Relaxed structures from a DFT study of the aqueous cleavage of the Si-H bond of SiH(SiH3)2-H (a cluster model of silicon) by F⁻ with NH4⁺; 3 further explicit waters, its parts already together

They can include metastable forms and fragments. Learned potentials proposed many of the starting structures.

The reactants' complex (1 F, 18 H, 1 N, 3 O and 3 Si atoms, singlet), relaxed in B3LYP-D4 in a continuum of water:
26
pbc="F F F"
Si -1.669 1.653 -1.515
Si -2.046 -0.258 -0.206
Si -2.536 0.35 2.008
H -0.856 -1.146 -0.252
F 2.141 0.238 -1.066
N 1.873 -2.169 -0.108
O 1.404 1.219 1.215
O 1.769 0.685 -3.602
O 0.883 -1.197 2.38
H -2.909 2.47 -1.588
H -0.594 2.485 -0.914
H -1.265 1.289 -2.9
H -3.199 -1.014 -0.769
H -2.644 -0.843 2.889
H -3.834 1.075 2.042
H -1.486 1.251 2.549
H 2.756 -2.688 -0.079
H 1.18 -2.72 -0.624
H 2.011 -1.218 -0.577
H 1.53 -1.995 0.862
H 0.644 1.805 1.084
H 1.665 0.91 0.301
H 0.822 0.849 -3.719
H 1.881 0.524 -2.625
H 1.445 -1.283 3.164
H 1.034 -0.274 2.051

The products' complex (1 F, 18 H, 1 N, 3 O and 3 Si atoms, singlet), relaxed in B3LYP-D4 in a continuum of water:
26
pbc="F F F"
Si 1.309 2.102 -2.258
Si 0.205 0.667 -0.762
Si 1.415 -0.071 1.119
H 1.764 3.422 0.946
F 1.208 -0.731 -1.671
N -1.834 -2.447 1.007
O -2.392 0.25 1.615
O -0.135 -2.951 -1.187
O -0.867 1.843 0.067
H 1.004 1.745 -3.675
H 2.789 2.002 -2.108
H 0.958 3.544 -2.097
H -0.989 -0.081 -1.23
H 1.117 -1.498 1.44
H 1.138 0.706 2.364
H 2.885 0.007 0.884
H -1.191 -2.591 0.189
H -1.401 -2.845 1.847
H -2.719 -2.936 0.831
H -2.03 -1.428 1.173
H -1.883 0.91 1.067
H -3.326 0.459 1.464
H 0.419 -2.157 -1.398
H 0.497 -3.649 -0.961
H 2.467 3.192 0.767
H -0.409 2.536 0.567

An intermediate (1 F, 18 H, 1 N, 3 O and 3 Si atoms, singlet), relaxed in B3LYP-D4 in a continuum of water:
26
pbc="F F F"
Si 2.165 -0.445 -0.04
Si 1.994 1.79 -0.727
Si 0.32 2.389 -2.255
H 2.968 1.492 -1.916
F 0.797 2.182 0.772
N -1.189 -1.402 2.531
O -1.405 0.844 0.867
O -1.549 -1.001 -1.179
O -0.92 -3.167 0.361
H 1.787 -1.344 -1.169
H 3.586 -0.772 0.286
H 1.357 -0.865 1.139
H 2.875 2.832 -0.125
H -0.974 2.876 -1.698
H 0.809 3.449 -3.186
H -0.002 1.206 -3.11
H -1.3 -0.495 2.017
H -0.346 -1.368 3.115
H -2.005 -1.57 3.129
H -1.099 -2.168 1.821
H -0.575 1.403 0.844
H -2.146 1.465 0.929
H -0.908 -0.772 -1.868
H -1.483 -0.277 -0.509
H -1.616 -3.832 0.257
H -1.144 -2.45 -0.286
